Relaxed point defects in C2B9N9 (P-6m2)

Each is one defect in a periodic cell, named by the atoms that it adds and removes. Nearby atoms may have rearranged, and its site needn't be the most stable one. Unless it was free, the lattice is the bulk crystal's, which may come from another functional.

One C vacancy (B108C23N108, charge +1, atomic moments summing to 0.6 μB), loosely relaxed in r2SCAN+rVV10:
239
Lattice="7.487 4.3226 0 0 8.6452 0 0 0 32.6395" pbc="T T T"
C 2.454 1.453 0
C 1.271 2.182 0.013
C 3.721 2.186 -0.001
C 1.188 3.592 0.009
C 3.717 3.624 0.002
C 6.225 3.634 0.001
C 2.467 4.321 0.005
C 4.973 4.348 0.002
C 2.451 5.761 0.002
C 4.944 5.794 0.002
C 1.228 6.47 -0.003
C 3.698 6.494 0.004
C 3.701 7.947 0
C 6.174 7.979 0.004
C 0.027 8.555 0.001
C 4.947 8.69 0.004
C 7.443 8.666 0.006
C 4.945 10.118 -0.001
C 7.455 10.092 -0.001
C 6.217 10.825 -0.002
B 0.035 1.427 3.272
N 0.033 2.868 3.269
N 2.53 2.869 3.269
B 1.283 3.588 3.278
B 3.779 3.589 3.278
N 1.281 5.029 3.267
N 3.777 5.03 3.268
N 6.273 5.03 3.263
B 0.034 5.75 3.278
B 2.531 5.75 3.278
B 5.027 5.75 3.277
N 0.033 7.19 3.268
N 2.529 7.191 3.268
N 5.024 7.191 3.272
B 1.282 7.911 3.278
B 3.778 7.911 3.28
B 6.274 7.911 3.28
N 1.282 9.352 3.271
N 3.777 9.353 3.268
N 6.272 9.352 3.269
B 2.53 10.073 3.279
B 5.026 10.072 3.278
N 5.025 11.514 3.266
B 6.275 12.234 3.274
B 1.202 0.733 6.536
N 2.451 1.453 6.532
B 2.45 2.894 6.536
B 4.945 2.894 6.536
N 1.203 3.614 6.532
N 3.699 3.614 6.532
N 6.195 3.614 6.532
B 1.202 5.056 6.536
B 3.698 5.056 6.536
B 6.193 5.056 6.536
N 2.451 5.776 6.532
N 4.947 5.776 6.533
N 7.442 5.776 6.532
B 2.45 7.217 6.536
B 4.945 7.217 6.537
B 7.441 7.217 6.536
N 1.203 7.937 6.532
N 3.699 7.937 6.532
N 6.194 7.937 6.533
B 3.697 9.378 6.536
B 6.193 9.378 6.536
N 4.947 10.098 6.532
N 7.442 10.098 6.532
B 7.441 11.54 6.536
B 0.049 1.439 9.795
N 0.047 2.881 9.794
N 2.543 2.881 9.794
B 1.296 3.601 9.795
B 3.792 3.601 9.795
N 1.295 5.042 9.794
N 3.791 5.042 9.794
N 6.287 5.042 9.794
B 0.049 5.762 9.795
B 2.544 5.762 9.795
B 5.04 5.762 9.795
N 0.047 7.203 9.794
N 2.543 7.203 9.794
N 5.039 7.203 9.794
B 1.297 7.923 9.795
B 3.792 7.923 9.795
B 6.288 7.923 9.795
N 1.295 9.365 9.794
N 3.791 9.365 9.794
N 6.286 9.364 9.794
B 2.544 10.085 9.795
B 5.04 10.085 9.795
N 5.039 11.526 9.794
B 6.288 12.246 9.795
B 1.197 0.71 13.065
N 2.447 1.43 13.065
B 2.445 2.872 13.065
B 4.941 2.872 13.065
N 1.199 3.592 13.065
N 3.694 3.592 13.065
N 6.19 3.592 13.065
B 1.197 5.033 13.065
B 3.693 5.033 13.065
B 6.188 5.033 13.065
N 2.447 5.753 13.065
N 4.942 5.753 13.065
N 7.438 5.753 13.065
B 2.445 7.194 13.065
B 4.941 7.194 13.065
B 7.436 7.194 13.065
N 1.199 7.914 13.065
N 3.694 7.915 13.065
N 6.19 7.915 13.065
B 3.693 9.356 13.065
B 6.189 9.356 13.065
N 4.942 10.076 13.065
N 7.438 10.076 13.065
B 7.436 11.517 13.065
B 0.054 1.457 16.315
N 0.052 2.898 16.315
N 2.548 2.898 16.315
B 1.301 3.618 16.315
B 3.797 3.618 16.315
N 1.3 5.059 16.315
N 3.796 5.059 16.315
N 6.291 5.059 16.315
B 0.054 5.78 16.315
B 2.549 5.78 16.315
B 5.045 5.78 16.315
N 0.052 7.221 16.315
N 2.548 7.221 16.315
N 5.043 7.221 16.315
B 1.301 7.941 16.315
B 3.797 7.941 16.315
B 6.293 7.941 16.315
N 1.3 9.382 16.315
N 3.796 9.382 16.315
N 6.291 9.382 16.315
B 2.549 10.102 16.315
B 5.045 10.102 16.315
N 5.043 11.543 16.315
B 6.293 12.264 16.315
B 1.197 0.71 19.576
N 2.446 1.43 19.576
B 2.445 2.872 19.576
B 4.94 2.872 19.576
N 1.198 3.592 19.576
N 3.694 3.592 19.576
N 6.189 3.592 19.576
B 1.197 5.033 19.576
B 3.693 5.033 19.576
B 6.188 5.033 19.576
N 2.446 5.753 19.576
N 4.942 5.753 19.576
N 7.437 5.753 19.576
B 2.445 7.194 19.576
B 4.94 7.194 19.576
B 7.436 7.194 19.576
N 1.198 7.914 19.576
N 3.694 7.914 19.576
N 6.189 7.914 19.576
B 3.693 9.356 19.576
B 6.188 9.355 19.576
N 4.942 10.076 19.576
N 7.437 10.076 19.576
B 7.436 11.517 19.576
B 0.048 1.44 22.846
N 0.046 2.881 22.848
N 2.542 2.881 22.847
B 1.296 3.602 22.846
B 3.791 3.602 22.846
N 1.294 5.043 22.847
N 3.79 5.043 22.847
N 6.286 5.043 22.847
B 0.047 5.763 22.846
B 2.543 5.763 22.846
B 5.039 5.763 22.846
N 0.046 7.204 22.847
N 2.542 7.204 22.847
N 5.038 7.204 22.847
B 1.295 7.924 22.846
B 3.791 7.924 22.846
B 6.287 7.924 22.846
N 1.294 9.365 22.847
N 3.79 9.365 22.847
N 6.286 9.365 22.847
B 2.543 10.085 22.846
B 5.039 10.085 22.846
N 5.038 11.527 22.847
B 6.287 12.247 22.846
B 1.202 0.733 26.1
N 2.452 1.453 26.104
B 2.45 2.894 26.1
B 4.946 2.894 26.1
N 1.204 3.614 26.105
N 3.7 3.614 26.105
N 6.195 3.614 26.105
B 1.203 5.055 26.101
B 3.698 5.055 26.101
B 6.194 5.055 26.101
N 2.452 5.775 26.105
N 4.947 5.775 26.106
N 7.443 5.775 26.105
B 2.45 7.217 26.1
B 4.946 7.217 26.101
B 7.442 7.217 26.101
N 1.204 7.937 26.104
N 3.7 7.937 26.105
N 6.195 7.937 26.106
B 3.698 9.378 26.1
B 6.194 9.378 26.101
N 4.948 10.098 26.105
N 7.443 10.098 26.105
B 7.442 11.539 26.1
B 0.041 1.423 29.368
N 0.038 2.865 29.374
N 2.535 2.865 29.37
B 1.288 3.584 29.363
B 3.783 3.585 29.363
N 1.286 5.025 29.373
N 3.782 5.026 29.373
N 6.278 5.027 29.376
B 0.04 5.746 29.361
B 2.535 5.746 29.363
B 5.032 5.746 29.365
N 0.039 7.187 29.369
N 2.534 7.187 29.371
N 5.029 7.188 29.372
B 1.288 7.908 29.36
B 3.783 7.908 29.361
B 6.279 7.907 29.363
N 1.287 9.348 29.368
N 3.782 9.349 29.371
N 6.277 9.349 29.372
B 2.535 10.069 29.36
B 5.031 10.069 29.362
N 5.03 11.511 29.373
B 6.28 12.23 29.364
C 6.099 6.6 32.625
C 1.23 7.903 32.635
C 2.481 8.64 32.635

One N vacancy (B108C24N107, charge +1), relaxed in r2SCAN+rVV10:
239
Lattice="7.487 4.3226 0 0 8.6452 0 0 0 32.6395" pbc="T T T"
C 2.484 1.444 0.017
C 1.245 2.164 0.017
C 3.738 2.165 0.017
C 1.234 3.607 0.017
C 3.732 3.608 0.017
C 6.228 3.605 0.017
C 2.49 4.324 0.017
C 4.988 4.325 0.017
C 7.481 4.327 0.017
C 2.484 5.767 0.017
C 4.977 5.768 0.017
C 7.476 5.77 0.018
C 1.245 6.486 0.017
C 3.738 6.488 0.017
C 6.234 6.485 0.017
C 1.234 7.929 0.017
C 3.732 7.931 0.017
C 6.228 7.928 0.017
C 2.49 8.646 0.017
C 4.988 8.648 0.017
C 7.482 8.649 0.017
C 4.977 10.09 0.017
C 7.476 10.092 0.017
C 6.233 10.808 0.017
B 0.026 1.432 3.277
N 0.024 2.873 3.287
N 2.52 2.873 3.287
B 1.273 3.593 3.276
B 3.769 3.593 3.276
N 1.272 5.035 3.287
N 3.768 5.035 3.287
N 6.263 5.035 3.288
B 0.026 5.755 3.276
B 2.521 5.755 3.276
B 5.017 5.755 3.276
N 0.024 7.196 3.287
N 2.52 7.196 3.287
N 5.016 7.196 3.287
B 1.273 7.916 3.276
B 3.769 7.916 3.276
B 6.265 7.916 3.276
N 1.272 9.357 3.287
N 3.768 9.357 3.287
N 6.263 9.357 3.287
B 2.521 10.077 3.276
B 5.017 10.077 3.276
N 5.016 11.519 3.287
B 6.265 12.239 3.276
B 1.203 0.737 6.541
B 2.451 2.898 6.54
B 4.947 2.898 6.539
B 1.203 5.06 6.539
B 3.699 5.06 6.539
B 6.194 5.06 6.541
B 2.451 7.221 6.539
B 4.947 7.221 6.54
B 7.442 7.221 6.541
B 3.699 9.382 6.539
B 6.194 9.382 6.539
B 7.442 11.543 6.54
N 2.452 1.457 6.557
N 1.204 3.618 6.557
N 3.7 3.618 6.556
N 6.196 3.618 6.557
N 2.452 5.78 6.556
N 4.948 5.78 6.557
N 7.444 5.78 6.56
N 1.205 7.941 6.557
N 3.7 7.941 6.556
N 6.196 7.941 6.557
N 4.948 10.102 6.556
N 7.444 10.102 6.556
B 0.037 1.426 9.804
N 0.035 2.867 9.829
N 2.531 2.867 9.816
B 1.286 3.588 9.797
B 3.781 3.587 9.792
N 1.283 5.028 9.812
N 3.779 5.029 9.812
N 6.275 5.029 9.829
B 0.037 5.748 9.792
B 2.533 5.748 9.791
B 5.027 5.749 9.798
N 0.035 7.189 9.817
N 2.531 7.19 9.812
N 5.027 7.19 9.819
B 1.285 7.909 9.797
B 3.78 7.91 9.793
B 6.275 7.91 9.798
N 1.283 9.351 9.828
N 3.779 9.351 9.812
N 6.275 9.351 9.812
B 2.533 10.071 9.797
B 5.028 10.071 9.791
N 5.027 11.512 9.811
B 6.276 12.231 9.797
B 1.205 0.737 13.056
N 2.43 1.457 13.054
B 2.473 2.895 13.054
B 4.963 2.901 13.054
N 1.206 3.578 13.054
N 3.716 3.615 13.054
N 6.233 3.64 13.054
B 1.21 5.046 13.054
B 3.719 5.055 13.054
B 6.216 5.058 13.055
N 2.464 5.771 13.054
N 4.996 5.779 13.054
B 2.459 7.222 13.055
B 4.953 7.219 13.054
B 7.457 7.205 13.053
N 3.709 7.937 13.054
N 6.222 7.902 13.054
N 1.194 7.962 13.054
B 3.704 9.376 13.055
B 6.209 9.37 13.054
N 4.963 10.099 13.054
N 7.455 10.092 13.054
B 7.456 11.528 13.054
B 0.029 1.43 16.298
N 0.028 2.871 16.273
N 2.524 2.871 16.286
B 1.278 3.592 16.306
B 3.773 3.591 16.312
N 1.276 5.032 16.291
N 3.772 5.032 16.291
N 6.267 5.033 16.273
B 0.029 5.752 16.311
B 2.525 5.752 16.313
B 5.02 5.753 16.305
N 0.028 7.193 16.285
N 2.523 7.194 16.29
N 5.019 7.194 16.283
B 1.277 7.913 16.305
B 3.772 7.914 16.31
B 6.268 7.914 16.304
N 1.276 9.355 16.273
N 3.771 9.355 16.29
N 6.267 9.355 16.291
B 2.526 10.075 16.306
B 5.021 10.075 16.313
N 5.02 11.516 16.291
B 6.268 12.235 16.306
N 2.458 1.456 19.548
N 1.211 3.617 19.548
N 3.706 3.617 19.549
N 6.202 3.617 19.548
N 2.458 5.779 19.55
N 4.954 5.778 19.548
N 7.45 5.778 19.545
N 1.211 7.94 19.548
N 3.706 7.94 19.549
N 6.202 7.94 19.548
N 4.954 10.101 19.55
N 7.45 10.101 19.549
B 1.209 0.736 19.564
B 2.457 2.897 19.566
B 4.953 2.897 19.566
B 1.209 5.058 19.566
B 3.705 5.058 19.566
B 6.201 5.058 19.564
B 2.457 7.22 19.566
B 4.953 7.22 19.566
B 7.448 7.22 19.564
B 3.705 9.381 19.566
B 6.201 9.381 19.566
B 7.448 11.542 19.566
B 0.042 1.424 22.837
N 0.041 2.866 22.826
N 2.536 2.866 22.826
B 1.29 3.586 22.837
B 3.786 3.586 22.838
N 1.289 5.027 22.826
N 3.784 5.027 22.826
N 6.28 5.027 22.826
B 0.042 5.747 22.838
B 2.538 5.747 22.838
B 5.034 5.747 22.837
N 0.041 7.188 22.826
N 2.536 7.188 22.827
N 5.032 7.188 22.826
B 1.29 7.908 22.837
B 3.786 7.908 22.838
B 6.281 7.908 22.837
N 1.289 9.35 22.826
N 3.784 9.35 22.827
N 6.28 9.35 22.826
B 2.538 10.07 22.837
B 5.034 10.07 22.838
N 5.032 11.511 22.827
B 6.281 12.231 22.837
B 1.204 0.738 26.108
N 2.454 1.458 26.102
B 2.452 2.899 26.108
B 4.948 2.899 26.108
N 1.206 3.619 26.102
N 3.702 3.619 26.102
N 6.197 3.619 26.102
B 1.205 5.061 26.108
B 3.7 5.061 26.108
B 6.196 5.061 26.108
N 2.454 5.781 26.102
N 4.949 5.781 26.102
N 7.445 5.781 26.102
B 2.452 7.222 26.108
B 4.948 7.222 26.108
B 7.444 7.222 26.108
N 1.206 7.942 26.102
N 3.702 7.942 26.102
N 6.197 7.942 26.102
B 3.7 9.383 26.108
B 6.196 9.383 26.108
N 4.949 10.103 26.102
N 7.445 10.103 26.102
B 7.444 11.545 26.108
B 0.029 1.428 29.379
N 0.028 2.869 29.38
N 2.523 2.869 29.38
B 1.277 3.589 29.379
B 3.773 3.589 29.379
N 1.276 5.03 29.38
N 3.771 5.03 29.38
N 6.267 5.03 29.38
B 0.029 5.75 29.379
B 2.525 5.75 29.379
B 5.021 5.75 29.379
N 0.028 7.192 29.38
N 2.523 7.192 29.38
N 5.019 7.192 29.38
B 1.277 7.912 29.379
B 3.773 7.912 29.379
B 6.268 7.912 29.379
N 1.276 9.353 29.38
N 3.771 9.353 29.38
N 6.267 9.353 29.38
B 2.525 10.073 29.379
B 5.021 10.073 29.379
N 5.019 11.514 29.38
B 6.268 12.234 29.379

One N vacancy (B108C24N107, charge -1), loosely relaxed in r2SCAN+rVV10:
239
Lattice="7.487 4.3226 0 0 8.6452 0 0 0 32.6395" pbc="T T T"
B 0.032 1.435 3.249
B 1.28 3.597 3.249
B 3.776 3.597 3.249
B 0.032 5.758 3.25
B 2.529 5.758 3.249
B 5.024 5.758 3.249
B 1.28 7.92 3.249
B 3.776 7.919 3.249
B 6.272 7.919 3.249
B 2.528 10.081 3.249
B 5.024 10.081 3.249
B 6.272 12.242 3.249
N 0.031 2.877 3.255
N 2.527 2.877 3.255
N 1.279 5.038 3.255
N 3.775 5.038 3.255
N 6.27 5.038 3.254
N 0.031 7.199 3.255
N 2.527 7.2 3.255
N 5.023 7.2 3.255
N 1.279 9.361 3.254
N 3.775 9.361 3.255
N 6.27 9.361 3.255
N 5.023 11.522 3.255
B 1.203 0.738 6.522
N 2.453 1.459 6.524
B 2.451 2.9 6.524
B 4.947 2.9 6.524
N 1.205 3.62 6.525
N 3.701 3.62 6.525
N 6.196 3.62 6.523
B 1.204 5.061 6.525
B 3.699 5.061 6.524
B 6.195 5.061 6.522
N 2.453 5.781 6.527
N 4.948 5.781 6.523
N 7.444 5.781 6.52
B 2.451 7.222 6.524
B 4.947 7.222 6.524
B 7.443 7.222 6.523
N 1.205 7.942 6.524
N 3.7 7.942 6.526
N 6.196 7.942 6.526
B 3.699 9.384 6.524
B 6.195 9.384 6.525
N 4.948 10.104 6.527
N 7.444 10.104 6.527
B 7.443 11.545 6.524
N 6.291 5.013 9.745
B 0.055 1.411 9.782
N 0.054 2.854 9.772
N 2.549 2.854 9.785
B 1.301 3.573 9.788
B 3.797 3.573 9.787
N 1.301 5.015 9.794
N 3.797 5.015 9.784
B 0.055 5.736 9.795
B 2.551 5.735 9.792
B 5.048 5.734 9.775
N 0.054 7.176 9.786
N 2.549 7.176 9.787
N 5.046 7.176 9.782
B 1.303 7.898 9.78
B 3.799 7.895 9.789
B 6.296 7.895 9.788
N 1.303 9.337 9.754
N 3.797 9.337 9.787
N 6.293 9.338 9.794
B 2.549 10.057 9.78
B 5.046 10.057 9.793
N 5.044 11.499 9.786
B 6.294 12.22 9.775
B 0.995 0.839 13.007
N 2.344 1.49 13.017
B 3.698 5.088 13.041
B 6.306 5.151 12.991
N 4.975 5.809 13.014
B 3.611 9.41 13.045
B 2.422 2.918 13.052
B 4.938 2.934 13.063
N 1.155 3.574 13.098
N 3.684 3.644 13.051
N 6.202 3.667 13.079
B 1.159 5.034 13.081
N 2.415 5.793 13.065
B 4.895 7.239 13.054
B 2.377 7.264 13.069
N 6.168 7.893 13.104
N 1.117 7.998 13.09
N 3.64 7.966 13.055
B 6.158 9.356 13.083
N 4.906 10.114 13.066
N 7.404 10.089 13.093
B 7.404 11.541 13.087
B 7.401 7.077 13.197
B 0.052 1.426 16.316
N 2.546 2.866 16.326
B 1.298 3.586 16.336
B 3.794 3.585 16.315
N 1.298 5.029 16.332
N 3.794 5.027 16.321
N 6.289 5.026 16.345
B 0.051 5.748 16.324
B 2.547 5.748 16.316
B 5.045 5.746 16.321
N 0.05 7.189 16.328
N 2.546 7.189 16.322
N 5.043 7.188 16.329
B 1.299 7.911 16.319
B 3.796 7.908 16.315
B 6.293 7.908 16.336
N 1.299 9.35 16.34
N 3.794 9.349 16.321
N 6.289 9.351 16.333
B 2.546 10.069 16.319
B 5.043 10.07 16.316
N 5.041 11.511 16.322
B 6.291 12.233 16.322
N 0.051 2.869 16.372
B 1.207 0.737 19.572
N 2.456 1.457 19.576
B 2.455 2.898 19.573
B 4.951 2.898 19.572
N 1.209 3.618 19.58
N 3.704 3.618 19.576
N 6.2 3.618 19.578
B 1.207 5.059 19.574
B 3.703 5.059 19.571
B 6.199 5.059 19.572
N 2.457 5.779 19.576
N 4.952 5.779 19.576
N 7.448 5.779 19.581
B 2.455 7.22 19.571
B 4.951 7.22 19.572
B 7.446 7.22 19.574
N 1.209 7.94 19.577
N 3.704 7.941 19.575
N 6.2 7.94 19.58
B 3.703 9.382 19.571
B 6.199 9.382 19.573
N 4.952 10.102 19.576
N 7.448 10.102 19.579
B 7.446 11.543 19.573
B 0.043 1.421 22.847
N 0.042 2.862 22.848
N 2.538 2.863 22.847
B 1.291 3.583 22.848
B 3.787 3.583 22.847
N 1.29 5.024 22.848
N 3.786 5.024 22.847
N 6.281 5.024 22.847
B 0.043 5.744 22.848
B 2.539 5.744 22.848
B 5.035 5.744 22.847
N 0.042 7.185 22.847
N 2.538 7.186 22.847
N 5.034 7.186 22.847
B 1.291 7.905 22.847
B 3.787 7.905 22.847
B 6.283 7.905 22.848
N 1.29 9.347 22.847
N 3.786 9.347 22.847
N 6.281 9.347 22.848
B 2.539 10.067 22.847
B 5.035 10.067 22.848
N 5.034 11.508 22.847
B 6.283 12.228 22.847
B 1.204 0.741 26.122
N 2.453 1.461 26.115
B 2.452 2.902 26.122
B 4.947 2.902 26.122
N 1.205 3.622 26.117
N 3.701 3.622 26.115
N 6.196 3.622 26.116
B 1.204 5.063 26.123
B 3.7 5.063 26.122
B 6.195 5.063 26.122
N 2.453 5.783 26.116
N 4.949 5.783 26.115
N 7.444 5.783 26.116
B 2.452 7.225 26.122
B 4.948 7.225 26.122
B 7.443 7.225 26.123
N 1.205 7.945 26.116
N 3.701 7.945 26.115
N 6.196 7.945 26.117
B 3.7 9.386 26.122
B 6.195 9.386 26.123
N 4.949 10.106 26.116
N 7.444 10.106 26.117
B 7.443 11.547 26.122
B 0.033 1.436 29.396
N 0.032 2.877 29.385
N 2.527 2.878 29.385
B 1.281 3.598 29.396
B 3.777 3.597 29.396
N 1.28 5.039 29.385
N 3.775 5.039 29.385
N 6.271 5.039 29.385
B 0.033 5.759 29.396
B 2.529 5.759 29.396
B 5.024 5.759 29.396
N 0.032 7.2 29.385
N 2.527 7.2 29.385
N 5.023 7.2 29.385
B 1.281 7.92 29.396
B 3.777 7.92 29.396
B 6.273 7.92 29.396
N 1.28 9.361 29.385
N 3.775 9.361 29.385
N 6.271 9.361 29.385
B 2.529 10.081 29.396
B 5.024 10.081 29.396
N 5.023 11.523 29.385
B 6.272 12.243 29.396
C 1.243 2.149 32.635
C 1.239 3.596 32.635
C 3.735 3.595 32.635
C 2.491 4.31 32.635
C 4.986 4.31 32.635
C 2.487 5.757 32.635
C 4.983 5.756 32.635
C 7.479 5.757 32.635
C 1.242 6.471 32.635
C 3.738 6.471 32.635
C 6.234 6.471 32.635
C 1.238 7.918 32.635
C 3.734 7.918 32.635
C 6.23 7.918 32.635
C 2.49 8.632 32.635
C 4.985 8.632 32.635
C 7.482 8.633 32.635
C 2.487 10.079 32.635
C 4.982 10.078 32.635
C 7.478 10.079 32.635
C 3.738 10.794 32.635
C 6.233 10.793 32.635
C 6.23 12.24 32.635
C 7.481 12.955 32.635

One interstitial B atom (B109C24N108, charge +1), loosely relaxed in r2SCAN+rVV10:
241
Lattice="7.487 4.3226 0 0 8.6452 0 0 0 32.6395" pbc="T T T"
C 3.742 2.161 0.011
C 1.235 3.605 0.011
C 3.728 3.603 0.003
C 0.005 4.328 0.013
C 2.491 4.318 0.004
C 4.974 4.317 0.048
C 6.242 6.505 0.048
C 6.236 7.939 0.002
C 5 8.656 0.004
C 4.982 10.098 0.013
C 1.236 2.164 0.054
C 6.186 3.595 0.114
C 0.003 5.769 0.06
C 2.485 5.751 0.054
C 4.97 5.78 0.069
C 7.472 5.814 0.11
C 1.256 6.445 0.122
C 3.755 6.479 0.07
C 3.755 7.942 0.054
C 2.539 8.658 0.119
C 2.497 10.081 0.062
C 6.229 10.821 0.055
C 7.429 4.357 0.41
C 1.301 7.898 0.412
B 0.609 8.293 1.773
N 0.01 7.266 2.989
N 1.195 9.324 2.988
B 2.5 1.45 3.083
B 7.484 10.073 3.077
N 2.477 2.876 3.167
N 4.978 2.888 3.223
B 1.235 3.607 3.185
B 6.186 3.635 3.236
N 1.238 5.055 3.2
B 7.43 5.792 3.237
N 7.473 7.212 3.223
N 3.724 9.37 3.201
N 6.235 9.384 3.163
B 4.979 10.092 3.185
B 3.727 3.606 3.26
B 6.226 7.938 3.258
N 3.726 5.042 3.366
N 6.211 5.058 3.374
B 2.49 5.756 3.367
B 4.964 5.78 3.401
N 4.982 7.22 3.365
B 1.299 7.893 3.389
B 3.747 7.936 3.367
N 2.507 7.198 3.51
B 1.184 0.751 6.515
N 2.434 1.467 6.5
B 2.433 2.909 6.531
B 4.927 2.908 6.531
N 1.186 3.628 6.509
N 3.682 3.629 6.52
N 6.177 3.63 6.497
B 1.184 5.069 6.532
B 3.68 5.069 6.548
B 6.174 5.072 6.529
N 2.433 5.79 6.523
N 4.928 5.791 6.525
N 7.425 5.791 6.497
B 2.434 7.23 6.529
B 4.927 7.233 6.548
B 7.423 7.234 6.53
N 1.185 7.952 6.464
N 3.68 7.952 6.524
N 6.177 7.952 6.519
B 3.681 9.393 6.534
B 6.175 9.392 6.531
N 4.93 10.113 6.51
N 7.425 10.113 6.499
B 7.421 11.553 6.515
B 0.036 1.422 9.789
N 0.035 2.863 9.771
N 2.531 2.863 9.771
B 1.285 3.583 9.79
B 3.78 3.583 9.791
N 1.283 5.024 9.771
N 3.779 5.025 9.774
N 6.274 5.024 9.772
B 0.037 5.745 9.789
B 2.532 5.744 9.792
B 5.028 5.744 9.793
N 0.035 7.186 9.768
N 2.531 7.185 9.772
N 5.026 7.186 9.774
B 1.285 7.905 9.789
B 3.78 7.906 9.792
B 6.275 7.906 9.792
N 1.282 9.347 9.768
N 3.779 9.347 9.771
N 6.275 9.347 9.771
B 2.532 10.067 9.789
B 5.028 10.067 9.79
N 5.026 11.508 9.771
B 6.275 12.228 9.789
B 1.206 0.734 13.046
N 2.455 1.454 13.032
B 2.454 2.895 13.046
B 4.95 2.895 13.046
N 1.208 3.615 13.033
N 3.703 3.615 13.033
N 6.199 3.615 13.032
B 1.206 5.057 13.046
B 3.702 5.057 13.047
B 6.198 5.057 13.046
N 2.455 5.777 13.033
N 4.951 5.777 13.033
N 7.447 5.777 13.032
B 2.454 7.218 13.046
B 4.95 7.218 13.047
B 7.445 7.218 13.046
N 1.208 7.938 13.031
N 3.703 7.938 13.033
N 6.199 7.938 13.033
B 3.702 9.379 13.046
B 6.198 9.379 13.046
N 4.951 10.099 13.033
N 7.447 10.099 13.032
B 7.445 11.541 13.045
B 0.038 1.427 16.306
N 0.037 2.869 16.299
N 2.533 2.868 16.299
B 1.286 3.588 16.306
B 3.782 3.589 16.306
N 1.284 5.029 16.299
N 3.78 5.03 16.299
N 6.276 5.03 16.299
B 2.533 5.749 16.306
B 5.03 5.75 16.306
B 0.038 5.75 16.306
N 0.037 7.191 16.298
N 2.533 7.191 16.298
N 5.028 7.191 16.299
B 1.286 7.911 16.306
B 3.782 7.911 16.306
B 6.277 7.911 16.306
N 1.284 9.352 16.298
N 3.78 9.353 16.299
N 6.276 9.352 16.299
B 2.534 10.072 16.306
B 5.03 10.072 16.306
N 5.028 11.514 16.299
B 6.277 12.234 16.306
B 1.209 0.74 19.568
N 2.458 1.46 19.569
B 2.456 2.901 19.568
B 4.952 2.901 19.568
N 1.21 3.621 19.569
N 3.705 3.621 19.569
N 6.201 3.621 19.569
B 1.208 5.062 19.568
B 3.704 5.062 19.568
B 6.2 5.062 19.569
N 2.457 5.782 19.569
N 4.953 5.782 19.569
N 7.449 5.782 19.569
B 2.456 7.224 19.568
B 4.952 7.223 19.568
B 7.447 7.224 19.568
N 1.21 7.944 19.569
N 3.705 7.944 19.569
N 6.201 7.944 19.569
B 3.704 9.385 19.568
B 6.2 9.385 19.568
N 4.953 10.105 19.569
N 7.449 10.105 19.569
B 7.448 11.546 19.568
B 0.043 1.422 22.837
N 0.041 2.863 22.844
N 2.537 2.862 22.843
B 1.291 3.582 22.837
B 3.786 3.583 22.837
N 1.289 5.024 22.844
N 3.785 5.024 22.844
N 6.281 5.024 22.844
B 0.043 5.744 22.837
B 2.538 5.744 22.837
B 5.034 5.744 22.837
N 0.041 7.186 22.844
N 2.537 7.185 22.844
N 5.032 7.185 22.844
B 1.291 7.905 22.837
B 3.786 7.905 22.837
B 6.282 7.905 22.837
N 1.289 9.346 22.844
N 3.785 9.347 22.844
N 6.281 9.346 22.843
B 2.538 10.066 22.837
B 5.034 10.066 22.837
N 5.032 11.508 22.844
B 6.281 12.228 22.837
B 1.209 0.739 26.114
N 2.458 1.459 26.123
B 2.456 2.901 26.112
B 4.952 2.901 26.112
N 1.21 3.621 26.122
N 3.705 3.621 26.122
N 6.201 3.621 26.124
B 1.208 5.062 26.113
B 3.704 5.062 26.113
B 6.2 5.062 26.114
N 2.458 5.782 26.123
N 4.953 5.782 26.123
N 7.449 5.782 26.124
B 2.456 7.223 26.114
B 4.952 7.223 26.112
B 7.448 7.223 26.112
N 1.21 7.943 26.124
N 3.706 7.943 26.123
N 6.201 7.943 26.122
B 3.704 9.384 26.113
B 6.2 9.385 26.112
N 4.953 10.105 26.122
N 7.449 10.105 26.123
B 7.448 11.546 26.114
B 0.053 1.423 29.396
N 0.052 2.864 29.399
N 2.548 2.863 29.4
B 1.301 3.583 29.382
B 3.797 3.584 29.383
N 1.299 5.024 29.399
N 3.795 5.025 29.402
N 6.291 5.025 29.414
B 0.054 5.745 29.39
B 2.549 5.744 29.388
B 5.045 5.745 29.39
N 0.052 7.186 29.418
N 2.548 7.186 29.41
N 5.043 7.186 29.402
B 1.301 7.906 29.401
B 3.797 7.906 29.387
B 6.293 7.906 29.383
N 1.299 9.347 29.417
N 3.795 9.348 29.399
N 6.291 9.348 29.4
B 2.549 10.067 29.389
B 5.045 10.068 29.382
N 5.043 11.509 29.399
B 6.292 12.229 29.396
